Relaxed structures: amorphous SiO2/HfO2 with an oxide layer of 75% Cs and 25% B

Each slab has the added oxide between SiO2 below and HfO2 above. Learned potentials melted, quenched and relaxed it. DFT then relaxed only its middle, for up to 12 steps.

A slab (B2Cs6Hf24O102Si24), relaxed in r2SCAN:
158
Lattice="10.5 0 0 0 10.5 0 0 0 30" pbc="T T F"
O 8.869 8.301 5.22
O 10.175 5.834 5.341
O 0.759 0.532 5.478
O 0.396 3.266 5.523
O 6.502 7.397 5.467
O 6.655 10.052 5.47
O 6.299 2.237 5.607
O 8.28 4 5.622
O 0.887 8.255 5.782
Si 10.03 7.358 5.908
Si 7.415 8.677 5.865
Si 9.808 4.388 6.016
O 5.803 4.938 6.019
Si 6.811 3.659 6.213
Si 0.844 1.93 6.328
Si 6.358 0.833 6.451
Si 0.954 9.727 6.463
Si 6.037 6.415 6.663
O 2.39 1.992 6.891
O 2.43 9.941 7.131
O 4.859 0.7 7.168
O 4.779 7.23 7.304
O 7.738 0.859 7.35
O 10.222 1.77 7.528
O 9.678 7.114 7.471
O 7.6 8.695 7.507
O 10.159 9.803 7.485
Si 3.263 0.778 7.602
O 9.866 4.404 7.631
O 6.827 3.411 7.81
O 7.197 6.24 7.821
Si 9.21 0.554 7.997
Si 8.287 7.394 8.239
O 2.878 5.903 8.372
O 4.265 3.652 8.629
Si 3.914 7.117 8.648
O 1.632 3.711 8.902
Si 0.078 4.175 9.037
Si 5.836 3.402 9.065
Si 2.993 4.492 9.148
O 3.064 0.913 9.212
O 3.042 8.339 9.252
O 8.903 0.289 9.573
O 5.85 1.932 9.713
O 0.061 5.573 9.809
O 8.668 7.4 9.799
O 9.919 2.996 9.922
O 4.913 6.706 9.872
O 6.409 4.425 10.195
Si 9.996 6.867 10.601
O 0.756 7.895 10.626
O 3.267 4.838 10.741
Si 2.293 8.336 10.709
Si 2.757 0.841 10.801
Si 8.549 0.099 11.197
Si 4.19 6.119 11.2
Si 5.729 1.562 11.281
O 1.548 1.868 11.256
Si 10.474 2.432 11.343
O 2.319 9.844 11.268
O 6.926 0.514 11.539
O 4.186 1.082 11.566
O 3.164 7.306 11.705
Si 6.409 4.384 11.829
O 9.468 1.308 11.873
O 8.809 9.243 11.918
O 9.706 6.333 12.087
O 5.881 2.899 12.205
O 10.386 3.715 12.333
O 5.303 5.572 12.252
O 7.823 4.639 12.515
Si 9.408 4.935 12.926
Cs 2.442 4.256 13.774
Cs 6.534 9.058 13.91
O 9.723 5.145 14.435
Cs 0.068 8.22 14.358
O 4.818 3.71 15.145
B 4.546 2.472 15.47
O 3.239 1.954 15.656
O 5.486 1.458 15.838
Cs 7.058 5.376 15.868
Cs 0.15 1.403 16.166
O 8.264 9.876 16.479
O 2.321 9.697 16.59
Hf 3.736 0.49 17.041
O 9.406 7.075 16.975
O 5.319 9.644 16.978
Hf 6.89 0.72 17.131
O 1.236 6.853 17.132
O 8.079 2.292 17.446
B 10.479 6.361 17.429
Cs 2.916 4.322 17.618
Hf 8.715 8.596 18.116
Hf 2.033 8.411 18.176
O 10.365 5.297 18.338
O 6.919 7.505 18.351
O 2.869 1.65 18.52
O 3.811 7.255 18.462
O 7.321 4.916 18.643
O 0.092 9.561 18.566
O 5.501 1.26 18.772
O 7.274 9.963 18.819
Hf 8.729 3.54 18.948
Hf 5.412 8.758 18.886
O 3.537 9.718 18.926
O 10.355 2.215 19.216
O 9.03 7.419 19.849
O 1.601 7.571 19.974
Hf 0.084 0.52 20.073
Hf 3.646 0.826 20.117
Hf 7.168 6.233 20.054
O 7.664 2.63 20.239
Hf 7.031 0.849 20.306
Hf 0.168 6.18 20.293
Hf 3.737 6.329 20.343
O 5.432 7.538 20.5
O 5.217 5.037 20.633
O 8.952 4.968 20.716
O 1.957 5.109 20.701
O 1.896 0.033 20.752
O 5.326 10.232 20.756
O 8.827 10.404 20.753
O 0.102 0.984 22.372
O 3.606 0.979 22.371
O 7.11 0.983 22.376
O 0.106 6.235 22.384
O 3.608 6.23 22.381
O 7.113 6.232 22.38
O 0.109 3.707 22.58
O 3.606 3.703 22.57
O 7.111 3.706 22.575
O 0.11 8.954 22.572
O 3.611 8.952 22.566
O 7.114 8.955 22.57
Hf 1.859 4.821 22.867
Hf 5.358 4.821 22.861
Hf 8.86 4.824 22.868
Hf 1.86 10.069 22.852
Hf 5.362 10.07 22.855
Hf 8.861 10.074 22.858
Hf 0.107 2.232 23.962
Hf 3.606 2.232 23.957
Hf 7.108 2.235 23.962
Hf 0.111 7.488 23.967
Hf 3.612 7.486 23.962
Hf 7.113 7.486 23.962
O 1.856 0.939 24.323
O 5.357 0.939 24.328
O 8.858 0.941 24.332
O 1.86 6.193 24.338
O 5.363 6.19 24.332
O 8.86 6.194 24.342
O 1.86 3.38 24.395
O 5.355 3.381 24.385
O 8.857 3.383 24.394
O 1.863 8.635 24.385
O 5.362 8.633 24.383
O 8.862 8.637 24.39

A slab (B2Cs6Hf24O102Si24), relaxed in r2SCAN:
158
Lattice="10.5 0 0 0 10.5 0 0 0 30" pbc="T T F"
O 4.819 0.511 5.33
O 2.461 5.691 5.494
O 5.513 8.206 5.482
O 7.657 6.452 5.635
O 1.726 8.403 5.597
O 7.354 10.024 5.598
O 10.147 10.12 5.57
O 2.208 0.648 5.658
O 3.628 3.132 5.684
O 5.112 5.533 5.671
O 10.402 6.494 5.864
Si 5.764 9.775 5.925
Si 3.611 1.467 6.007
Si 3.704 4.766 6.097
Si 6.106 6.777 6.074
Si 1.471 6.856 6.131
Si 1.202 9.896 6.077
Si 8.765 9.824 6.415
Si 8.962 6.721 6.606
O 8.879 8.307 7.011
O 5.441 9.821 7.532
O 8.666 0.412 7.604
O 3.866 1.414 7.607
O 3.632 4.993 7.717
O 1.766 6.825 7.74
O 6.324 6.992 7.679
O 1.096 9.805 7.681
O 8.414 3.063 7.752
O 8.94 5.704 7.886
Si 5.03 0.634 8.424
Si 7.987 1.631 8.401
O 6.371 1.542 8.474
Si 3.048 6.274 8.562
Si 8.961 4.293 8.682
O 4.09 7.516 8.76
O 0.04 3.918 9.043
Si 5.664 7.116 9.158
Si 0.816 10.196 9.208
O 0.892 1.312 9.338
O 4.385 0.308 9.863
O 8.537 1.613 9.896
O 5.891 5.728 9.925
O 9.891 9.822 9.909
Si 0.814 2.806 9.965
O 8.004 4.469 9.968
O 2.7 5.765 10.048
O 6.23 8.313 10.136
O 1.841 9.271 10.07
O 2.387 3.074 10.258
O 5.17 3.539 10.751
Si 6.583 4.459 10.891
O 10.349 2.868 11.314
Si 3.667 3.242 11.266
Si 8.803 2.202 11.369
Si 4.289 0.26 11.481
Si 9.558 9.911 11.496
Si 2.993 6.035 11.615
Si 6.632 8.866 11.612
Si 1.863 8.872 11.655
O 8.241 9.025 11.688
O 7.558 3.077 11.86
O 1.919 7.255 11.925
O 5.769 10.227 11.941
O 3.841 1.76 12.011
O 4.354 6.708 12.107
O 3.168 9.745 12.127
O 9.184 0.835 12.209
O 3.083 4.487 12.215
O 6.586 5.289 12.328
O 0.408 9.365 12.258
Cs 9.665 5.724 12.655
O 6.441 7.864 12.864
Si 5.674 6.445 13.013
Cs 1.292 1.893 13.925
O 5.474 6.163 14.549
O 1.336 5.837 14.741
B 1.659 7.067 14.844
O 1.95 8.278 14.793
Cs 6.866 3.135 15.066
O 9.302 4.531 15.185
O 4.112 4.825 15.937
B 4.979 5.855 15.866
Cs 8.284 7.552 15.972
O 1.597 3.287 16.309
Hf 0.2 4.756 16.44
O 5.535 6.569 16.864
O 0.262 6.628 17.113
Cs 1.059 10.092 17.107
Cs 5.612 9.996 17.206
O 4.982 2.41 17.288
Hf 3.348 3.554 17.333
O 9.925 4.172 18.267
O 2.488 1.861 18.51
O 7.323 1.466 18.617
O 7.227 7.896 18.606
O 2.4 8.1 18.616
O 4.627 4.631 18.698
O 2.053 4.655 18.655
O 7.23 4.659 18.675
Hf 6.04 6.307 18.896
O 10.166 1.162 18.998
Hf 6.06 2.955 18.974
Hf 0.764 6.982 18.991
O 10.076 8.568 19.129
Hf 0.68 2.855 19.178
O 4.452 10.077 19.762
O 4.532 6.717 20.146
Hf 8.56 1.294 20.175
Hf 8.661 4.66 20.219
O 9.764 6.311 20.227
Hf 8.467 8.114 20.179
Hf 3.311 1.168 20.254
O 4.619 2.693 20.321
Hf 3.299 4.859 20.274
Hf 3.377 8.473 20.26
O 9.83 3.069 20.646
O 7.301 2.994 20.722
O 7.247 6.362 20.704
O 2.026 6.457 20.701
O 7.779 9.968 20.681
O 2.05 3.051 20.755
O 2.079 10.024 20.774
O 3.244 1.227 22.37
O 8.497 1.228 22.388
O 3.24 4.726 22.369
O 8.492 4.731 22.387
O 3.245 8.241 22.371
O 8.501 8.237 22.388
O 0.715 1.228 22.575
O 5.971 1.23 22.58
O 0.712 4.727 22.571
O 5.966 4.732 22.574
O 0.717 8.229 22.576
O 5.972 8.233 22.579
Hf 1.828 2.978 22.854
Hf 7.082 2.98 22.87
Hf 1.827 6.478 22.852
Hf 7.081 6.481 22.871
Hf 1.832 9.98 22.857
Hf 7.086 9.981 22.873
Hf 4.491 1.229 23.961
Hf 9.749 1.225 23.971
Hf 4.49 4.729 23.958
Hf 9.746 4.726 23.97
Hf 4.494 8.233 23.959
Hf 9.751 8.228 23.971
O 3.197 2.981 24.327
O 8.451 2.979 24.344
O 3.198 6.482 24.322
O 8.451 6.48 24.344
O 3.201 9.984 24.332
O 8.455 9.98 24.35
O 0.394 2.977 24.389
O 5.637 2.982 24.388
O 0.394 6.474 24.386
O 5.636 6.48 24.39
O 0.398 9.977 24.391
O 5.641 9.98 24.393

A slab (B2Cs6Hf24O102Si24), relaxed in r2SCAN:
158
Lattice="10.5 0 0 0 10.5 0 0 0 30" pbc="T T F"
O 3.032 5.545 5.202
O 1.016 7.548 5.236
O 3.666 2.724 5.278
O 10.329 9.98 5.427
O 8.821 7.913 5.503
O 6.169 8.656 5.626
O 4.324 0.111 5.663
O 1.853 0.997 5.809
O 9.912 2.078 5.923
O 6.963 6.157 5.866
Si 2.386 6.914 5.883
O 3.54 8.05 5.864
Si 10.304 8.427 5.905
Si 3.625 4.202 5.968
Si 3.38 1.358 6.13
Si 0.332 0.782 6.245
Si 7.364 7.682 6.17
Si 4.714 9.126 6.207
O 5.187 4.408 6.335
O 7.902 3.769 6.355
O 10.488 4.592 6.647
Si 6.7 4.818 6.712
Si 9.413 3.357 6.79
O 2.556 3.998 7.191
O 1.871 6.428 7.367
O 10.494 8.426 7.535
Si 1.29 4.928 7.603
O 3.558 1.579 7.737
O 0.295 0.471 7.849
O 7.48 7.823 7.77
O 4.841 9.188 7.809
O 6.757 5.049 8.324
O 9.469 2.91 8.351
Si 10.331 9.633 8.624
O 4.723 3.605 8.951
Si 4.01 2.133 9.148
O 8.793 9.719 9.113
O 0.853 4.873 9.226
Si 7.697 8.503 9.227
Si 4.915 9.739 9.337
O 4.943 0.859 9.641
Si 5.975 4.409 9.629
Si 9.883 3.654 9.723
O 0.863 9.284 9.814
O 2.611 2.359 9.921
O 8.836 4.868 9.89
O 6.339 9.127 9.851
O 3.596 9.13 10.021
O 8.378 7.425 10.204
O 5.698 5.69 10.604
O 2.137 7.088 10.613
O 6.512 3.286 10.73
Si 2.162 8.761 10.657
Si 1.328 5.7 10.763
O 10.429 2.851 10.903
Si 8.876 6.098 10.957
O 10.428 6.153 11.418
Si 2.502 2.893 11.456
O 2.066 4.498 11.512
O 4.086 3.038 11.828
Si 5.647 3.097 12.145
Si 6.283 5.864 12.148
O 2.049 9.496 12.08
O 7.91 5.722 12.162
Cs 9.307 0.499 12.426
O 1.903 1.732 12.387
O 5.881 7.302 12.694
O 6.099 1.727 12.888
O 4.073 0.44 12.962
O 5.848 4.503 12.978
Si 2.449 0.307 13.085
B 5.411 0.496 13.087
O 6.161 9.921 13.373
O 8.286 8.414 13.452
Si 6.733 8.389 13.678
O 1.78 0.112 14.466
Cs 0.475 7.987 14.723
O 6.221 7.848 15.12
O 0.737 5.226 15.909
Cs 7.955 5.206 16.036
Cs 4.034 5.09 16.115
Cs 7.752 0.635 16.355
B 5.947 8.071 16.475
O 5.764 9.287 17.026
Cs 2.648 1.374 17.144
O 5.841 2.716 17.081
O 5.907 7.008 17.335
O 2.151 7.35 17.463
Hf 0.723 5.93 17.615
O 9.631 7.089 17.703
O 0.135 1.294 18.801
O 0.21 4.29 18.85
Hf 6.008 3.016 18.922
O 4.247 4.112 18.947
O 7.711 1.652 19.033
O 7.733 4.212 18.995
Hf 5.796 8.376 18.982
O 7.665 9.47 18.978
O 3.981 9.568 18.986
O 0.577 9.024 19.236
Hf 2.506 8.148 19.258
Hf 9.38 2.655 19.441
Hf 9.163 8.09 19.414
O 4.338 7.094 19.779
O 7.244 7.086 19.772
O 1.931 6.297 19.866
O 5.544 1.444 20.251
O 2.33 1.214 20.428
Hf 0.579 0.192 20.499
Hf 3.954 5.225 20.492
Hf 7.548 0.254 20.572
Hf 7.723 5.385 20.619
O 9.59 6.496 20.573
Hf 3.986 0.225 20.676
Hf 0.604 5.09 20.689
O 9.352 1.366 20.989
O 5.87 4.46 21.011
O 5.875 9.42 20.999
O 9.327 3.997 21.113
O 2.372 9.224 21.114
O 9.224 9.356 21.076
O 2.338 4.128 21.16
O 0.579 0.035 22.748
O 4.086 0.037 22.743
O 0.575 5.282 22.748
O 4.084 5.282 22.744
O 7.58 5.281 22.748
O 7.589 0.031 22.752
O 0.579 2.757 22.937
O 4.082 2.76 22.937
O 7.58 2.753 22.937
O 0.583 8.01 22.94
O 4.087 8.012 22.928
O 7.589 8.007 22.939
Hf 2.33 3.878 23.23
Hf 5.833 3.878 23.231
Hf 9.328 3.877 23.23
Hf 2.336 9.129 23.226
Hf 5.84 9.129 23.226
Hf 9.336 9.13 23.237
Hf 0.581 1.293 24.329
Hf 4.083 1.294 24.326
Hf 7.582 1.293 24.333
Hf 0.58 6.544 24.329
Hf 4.083 6.547 24.321
Hf 7.582 6.542 24.33
O 2.337 0.005 24.694
O 5.834 0.006 24.696
O 9.336 0.004 24.709
O 2.331 5.257 24.694
O 5.833 5.256 24.7
O 9.33 5.253 24.7
O 2.33 2.446 24.757
O 5.831 2.447 24.761
O 9.33 2.445 24.758
O 2.336 7.696 24.751
O 5.831 7.697 24.752
O 9.333 7.694 24.765

A slab (B2Cs6Hf24O102Si24), relaxed in r2SCAN:
158
Lattice="10.5 0 0 0 10.5 0 0 0 30" pbc="T T F"
O 9.397 2.346 5.259
O 0.727 4.237 5.293
O 8.346 4.826 5.266
O 1.41 1.772 5.729
Si 9.644 3.925 5.661
O 10.32 10.194 5.75
O 3.377 3.662 5.936
O 6.551 6.678 5.873
Si 10.37 1.303 6.045
Si 1.814 3.294 6.139
O 2.364 9.515 6.254
Si 7.235 5.285 6.383
O 6.019 4.172 6.528
O 4.699 8.564 6.478
Si 0.819 9.331 6.705
O 4.219 6.012 6.798
Si 4.443 4.417 6.92
Si 5.361 7.169 6.865
O 0.429 7.787 7.033
O 9.6 4.135 7.248
Si 3.451 9.07 7.382
O 9.992 1.498 7.627
O 1.483 3.366 7.737
O 7.773 5.666 7.892
O 2.749 7.837 8.22
O 0.869 9.965 8.205
O 4.112 3.984 8.445
Si 0.24 4.218 8.366
Si 1.226 7.245 8.382
O 5.928 7.349 8.393
O 4.053 10.207 8.385
O 0.948 5.666 8.478
Si 10.428 0.563 8.88
Si 7.169 6.585 9.114
O 9.08 10.254 9.267
O 6.381 0.079 9.559
O 9.912 3.79 9.685
O 0.636 7.81 9.745
Si 4.822 10.185 9.823
O 0.718 1.331 9.994
O 8.082 7.552 10.039
Si 3.94 3.895 10.075
O 6.535 5.488 10.085
Si 7.864 0.187 10.207
O 2.559 3.099 10.543
O 8.302 1.719 10.619
O 5.379 3.303 10.682
O 4.555 8.801 10.661
O 4.228 0.832 10.832
Si 9.171 3.067 10.917
O 3.782 5.283 10.932
Si 1.347 2.215 11.17
Si 6.457 4.429 11.25
Si 0.786 7.538 11.343
O 7.85 9.766 11.527
O 7.981 3.931 11.629
Si 8.324 8.144 11.615
O 2.065 8.543 11.762
O 10.47 2.79 11.898
O 0.975 6.089 11.868
O 9.943 8.326 11.905
Si 3.646 8.507 11.996
O 1.978 1.132 12.2
Si 3.569 0.834 12.311
Si 4.239 5.553 12.486
O 5.805 5.054 12.586
O 4.106 7.152 12.765
O 7.598 7.434 12.789
O 3.879 9.863 12.963
O 4.111 2.032 13.254
Cs 6.999 1.303 13.464
O 3.55 4.64 13.637
Cs 9.578 5.526 13.853
Cs 0.163 0.09 14.281
Si 3.386 3.143 14.281
O 1.832 2.907 14.531
O 9.573 3.034 15.604
O 4.211 2.896 15.655
O 6.514 2.715 15.901
B 5.277 2.149 16.152
Cs 3.186 9.171 16.207
Cs 7.892 8.606 16.348
Hf 0.873 3.077 16.355
O 1.148 5.032 16.555
O 5.199 0.959 16.797
O 1.838 1.375 16.836
B 0.432 6.171 16.923
O 9.013 0.827 17.041
Hf 8.168 2.647 16.982
O 9.572 6.196 17.038
Cs 5.257 5.488 17.219
O 1.165 7.275 17.279
O 7.947 4.173 18.25
O 0.196 2.716 18.413
O 3.7 7.636 18.512
O 7.276 7.041 18.584
O 7.234 1.77 18.708
O 3.916 2.396 18.689
Hf 2.047 1.26 18.81
Hf 5.324 0.905 18.922
Hf 9.337 0.614 19.027
Hf 8.864 5.914 19.009
Hf 2.059 6.561 19.001
O 8.351 9.541 19.224
O 3.456 10.386 19.21
O 0.648 10.473 19.209
O 3.017 4.903 19.264
O 0.38 5.4 19.397
O 5.763 9.665 19.748
O 5.742 4.481 20.015
Hf 7.281 3.293 20.189
Hf 7.244 8.225 20.202
Hf 3.981 8.598 20.216
Hf 0.143 3.597 20.289
Hf 4.006 3.595 20.283
O 9.161 1.993 20.607
O 1.967 2.451 20.573
O 8.845 4.515 20.56
O 5.542 1.975 20.695
O 8.895 7.15 20.66
O 2.227 7.495 20.696
O 5.46 7.344 20.779
O 0.284 3.286 22.353
O 3.79 3.282 22.35
O 7.29 3.284 22.351
O 0.283 8.537 22.365
O 3.789 8.534 22.362
O 7.291 8.536 22.364
O 3.792 0.755 22.548
O 0.291 0.758 22.551
O 7.293 0.756 22.551
O 0.292 6.011 22.558
O 3.792 6.009 22.554
O 7.294 6.009 22.556
Hf 2.042 1.871 22.834
Hf 5.543 1.87 22.834
Hf 9.041 1.874 22.836
Hf 2.042 7.123 22.848
Hf 5.544 7.122 22.847
Hf 9.042 7.127 22.851
Hf 0.292 4.535 23.94
Hf 3.792 4.533 23.936
Hf 7.293 4.533 23.939
Hf 0.291 9.79 23.946
Hf 3.792 9.789 23.943
Hf 7.292 9.788 23.945
O 2.041 3.241 24.304
O 5.542 3.24 24.306
O 9.04 3.241 24.311
O 2.039 8.494 24.318
O 5.541 8.493 24.319
O 9.039 8.494 24.326
O 2.043 0.436 24.365
O 5.541 0.436 24.366
O 9.042 0.438 24.368
O 2.046 5.681 24.37
O 5.542 5.68 24.369
O 9.044 5.682 24.372

A slab (B2Cs6Hf24O102Si24), relaxed in r2SCAN:
158
Lattice="10.5 0 0 0 10.5 0 0 0 30" pbc="T T F"
O 9.19 0.723 5.206
O 6.332 1.3 5.185
O 3.861 0.31 5.348
O 1.359 10.039 5.432
O 3.289 8.157 5.612
O 3.444 5.372 5.765
Si 7.74 1.018 5.959
Si 4.929 1.329 6.039
Si 2.856 9.693 5.994
Si 10.483 0.13 6.077
O 4.402 2.863 6.119
Si 3.821 6.833 6.391
O 5.456 6.79 6.408
Si 3.469 4.04 6.714
O 7.414 4.981 6.678
O 7.447 10.14 6.741
O 1.947 3.514 6.764
O 8.003 7.577 6.774
O 0.426 1.409 6.947
O 7.867 2.301 6.946
O 9.841 3.925 6.912
O 9.927 9.384 6.95
Si 6.879 6.454 7.103
Si 0.567 2.962 7.338
Si 8.284 3.799 7.374
Si 8.409 9.022 7.379
O 5.157 0.792 7.572
O 3.045 9.826 7.625
O 3.082 6.84 7.869
O 3.98 4.497 8.219
O 5.314 8.679 8.393
Si 4.472 10.071 8.398
O 6.716 6.516 8.722
O 0.556 2.949 8.956
O 8.104 3.951 8.966
O 8.279 9.181 8.971
Si 3.315 5.764 9.065
Si 6.726 8.895 9.604
O 4.19 0.05 9.907
O 2.951 2.35 9.978
O 2.043 5.546 10.031
O 4.428 6.33 10.086
Si 6.011 6.31 10.138
Si 1.363 2.586 10.294
Si 7.929 4.202 10.531
O 6.688 10.145 10.649
O 6.497 7.729 10.736
Si 3.94 1.372 10.822
O 6.551 5.004 10.856
O 9.153 5.172 10.941
O 0.82 1.221 10.98
O 5.247 2.151 11.293
O 9.813 7.814 11.281
O 7.803 2.846 11.38
O 1.227 3.644 11.498
Si 1.89 5.136 11.671
O 9.086 10.261 11.837
Si 9.649 6.331 11.936
O 3.145 0.795 12.142
Si 7.481 10.149 12.078
Si 1.533 0.627 12.306
Si 6.493 2.417 12.335
Si 10.093 9.07 12.281
O 1.143 9.542 12.296
O 0.637 5.938 12.414
O 3.158 5.296 12.554
O 6.94 0.919 12.887
Cs 3.992 8.013 12.922
O 7.219 8.843 13.025
O 8.563 6.448 13.156
O 6.312 3.346 13.561
O 1.011 1.302 13.672
O 9.69 8.635 13.798
Si 8.207 7.872 13.958
Cs 9.195 3.427 14.223
Cs 3.93 3.609 14.922
B 1.179 0.999 15.042
O 7.707 7.74 15.418
O 2.401 0.785 15.608
Cs 7.803 0.281 15.931
O 0.092 0.925 15.856
Cs 10.277 6.418 16.409
O 1.48 8.682 17.079
Hf 1.422 0.047 17.335
O 5.948 3.249 17.296
O 8.427 3.344 17.304
Cs 5.395 8.491 17.504
B 7.191 2.986 17.722
O 2.918 10.14 18.652
O 7.659 10.086 18.79
O 0.446 1.893 18.903
O 0.361 4.471 18.933
O 7.546 7.229 18.937
O 0.076 9.848 18.904
O 7.214 2.344 19.017
O 3.554 4.488 18.982
O 3.404 7.213 18.973
O 3.553 1.997 19.051
O 0.098 7.274 19.106
Hf 5.155 3.196 19.241
Hf 9.278 3.187 19.216
Hf 1.865 8.399 19.283
Hf 1.974 3.327 19.549
Hf 8.922 8.619 19.455
O 5.681 4.83 20.212
O 8.766 4.784 20.314
O 5.389 10.095 20.383
Hf 3.635 0.496 20.493
Hf 7.127 0.575 20.455
Hf 3.729 6.003 20.486
Hf 0.206 0.558 20.612
Hf 0.16 5.874 20.563
Hf 7.138 6.18 20.555
O 9.067 2.013 20.874
O 5.41 2.065 20.944
O 1.921 4.73 20.935
O 1.888 9.857 20.855
O 1.876 7.2 21.015
O 8.911 9.954 20.977
O 1.885 1.954 21.052
O 5.391 7.173 21.059
O 8.96 7.259 21.085
O 0.172 0.827 22.673
O 3.668 0.828 22.675
O 7.17 0.828 22.674
O 0.172 6.079 22.677
O 3.669 6.077 22.678
O 7.167 6.079 22.678
O 0.169 3.349 22.866
O 3.67 3.35 22.87
O 7.17 3.35 22.869
O 0.169 8.599 22.868
O 3.672 8.602 22.867
O 7.168 8.6 22.871
Hf 1.919 2.232 23.159
Hf 5.419 2.233 23.159
Hf 8.919 2.232 23.158
Hf 1.92 7.482 23.161
Hf 5.418 7.481 23.164
Hf 8.919 7.482 23.163
Hf 0.17 4.815 24.256
Hf 3.669 4.816 24.259
Hf 7.17 4.816 24.257
Hf 0.17 10.067 24.255
Hf 3.671 10.067 24.256
Hf 7.17 10.065 24.257
O 1.918 0.856 24.631
O 5.42 0.85 24.626
O 8.919 0.852 24.627
O 1.919 6.106 24.634
O 5.416 6.101 24.634
O 8.92 6.103 24.631
O 1.917 3.664 24.685
O 5.42 3.661 24.688
O 8.92 3.662 24.686
O 1.921 8.916 24.684
O 5.419 8.91 24.693
O 8.92 8.912 24.689

A slab (B2Cs6Hf24O102Si24), relaxed in r2SCAN:
158
Lattice="10.5 0 0 0 10.5 0 0 0 30" pbc="T T F"
O 3.067 4.83 5.251
O 4.667 7.1 5.32
O 5.625 4.54 5.371
O 2.52 8.545 5.447
O 5.421 1.825 5.632
O 1.335 2.779 5.661
O 0.708 10.421 5.704
Si 4.436 5.567 5.765
O 0.04 7.7 5.781
O 4.965 9.688 5.764
O 9.241 5.176 5.892
O 7.597 3.036 6.13
Si 4.02 8.399 6.056
O 3.071 0.876 6.153
Si 5.995 3.208 6.236
Si 1.106 8.886 6.164
Si 1.522 1.25 6.267
Si 2.011 4.146 6.293
Si 4.64 0.647 6.398
Si 10.241 6.297 6.559
O 1.077 5.396 6.747
Si 8.636 4.002 6.861
O 4.352 5.691 7.386
O 9.753 3.099 7.602
O 2.792 3.655 7.647
O 3.855 8.33 7.685
O 1.115 1.322 7.812
O 5.402 3.393 7.76
O 1.316 8.785 7.791
O 5.012 0.699 7.982
O 7.817 4.798 8.017
O 9.558 6.74 7.979
Si 4.153 4.334 8.245
Si 10.461 2.067 8.62
Si 2.661 8.774 8.708
Si 8.626 5.834 8.947
O 9.539 0.951 9.362
O 3.045 10.185 9.388
Si 4.439 0.499 9.491
O 7.525 6.69 9.745
O 0.611 2.97 9.807
O 4.114 4.712 9.78
O 2.531 7.699 9.896
O 9.551 5.111 10.032
O 4.051 1.916 10.217
O 5.573 10.284 10.399
Si 9.478 0.291 10.908
Cs 7.133 2.786 10.977
O 10.404 9.45 11.063
Si 4.341 5.13 11.324
Si 7.118 6.661 11.314
Si 0.553 2.842 11.413
O 8.027 0.182 11.464
O 5.785 5.79 11.511
Si 3.011 7.707 11.454
Si 9.76 5.534 11.59
O 4.434 8.405 11.63
Si 3.6 2.355 11.735
Si 5.792 9.311 11.704
O 10.23 1.518 11.81
O 3.191 6.122 11.845
O 0.101 6.865 11.761
O 6.958 8.18 11.753
O 2.058 2.733 11.939
O 4.381 3.73 12.122
O 10.396 4.152 12.179
O 8.251 5.829 12.159
Si 0.298 8.433 12.313
O 1.955 8.447 12.4
O 3.951 1.183 12.741
O 5.839 9.993 13.16
O 10.168 8.738 13.709
Si 5.17 0.857 13.801
O 6.22 2.006 13.941
Cs 8.754 0.564 14.291
O 4.376 0.336 15.128
Cs 1.887 8.837 15.837
Cs 1.742 3.608 16.114
Cs 7.015 3.674 16.109
Cs 6.486 8.691 16.17
B 4.377 0.866 16.446
O 3.126 1.06 16.965
O 5.619 1.054 16.988
O 3.114 6.043 17.015
O 5.607 6.046 17.026
B 4.36 5.69 17.427
O 4.363 4.906 18.636
O 0.814 2.296 18.671
O 7.915 2.289 18.691
O 0.797 7.547 18.681
O 7.911 7.539 18.686
O 0.799 10.309 18.74
O 7.926 10.301 18.734
O 0.784 5.055 18.774
O 7.935 5.055 18.804
O 4.361 2.26 18.912
O 4.365 7.403 18.937
O 4.366 10.213 18.893
Hf 2.643 1.085 19.041
Hf 6.088 1.096 19.049
Hf 2.488 6.389 19.087
Hf 6.222 6.371 19.118
Hf 9.616 1.114 19.179
Hf 9.609 6.374 19.222
Hf 0.865 3.676 20.278
Hf 4.356 3.668 20.323
Hf 7.865 3.667 20.289
Hf 4.359 8.891 20.343
Hf 0.859 8.989 20.278
Hf 7.863 8.988 20.28
O 2.562 2.576 20.524
O 6.157 2.582 20.529
O 2.527 7.838 20.532
O 6.193 7.835 20.546
O 9.62 2.564 20.585
O 9.61 7.837 20.59
O 2.63 5.107 20.696
O 6.081 5.101 20.714
O 2.563 10.351 20.739
O 6.165 10.352 20.741
O 9.62 5.104 20.785
O 9.611 10.369 20.766
O 0.863 3.957 22.431
O 4.361 3.955 22.432
O 7.86 3.956 22.43
O 0.862 9.207 22.429
O 4.361 9.206 22.43
O 7.862 9.206 22.427
O 0.863 1.234 22.623
O 4.363 1.233 22.624
O 7.862 1.233 22.623
O 0.863 6.484 22.624
O 4.362 6.482 22.627
O 7.863 6.483 22.623
Hf 2.612 0.12 22.914
Hf 6.112 0.12 22.913
Hf 9.613 0.121 22.912
Hf 2.611 5.369 22.916
Hf 6.112 5.369 22.915
Hf 9.613 5.37 22.915
Hf 0.863 2.705 24.013
Hf 4.363 2.705 24.015
Hf 7.862 2.705 24.014
Hf 0.863 7.957 24.014
Hf 4.363 7.955 24.014
Hf 7.863 7.956 24.011
O 2.613 1.558 24.438
O 6.112 1.56 24.438
O 9.612 1.558 24.437
O 2.61 4 24.39
O 6.112 4.001 24.39
O 9.612 3.999 24.387
O 2.612 6.809 24.439
O 6.114 6.811 24.437
O 9.612 6.809 24.439
O 9.611 9.25 24.384
O 2.61 9.251 24.387
O 6.113 9.251 24.387
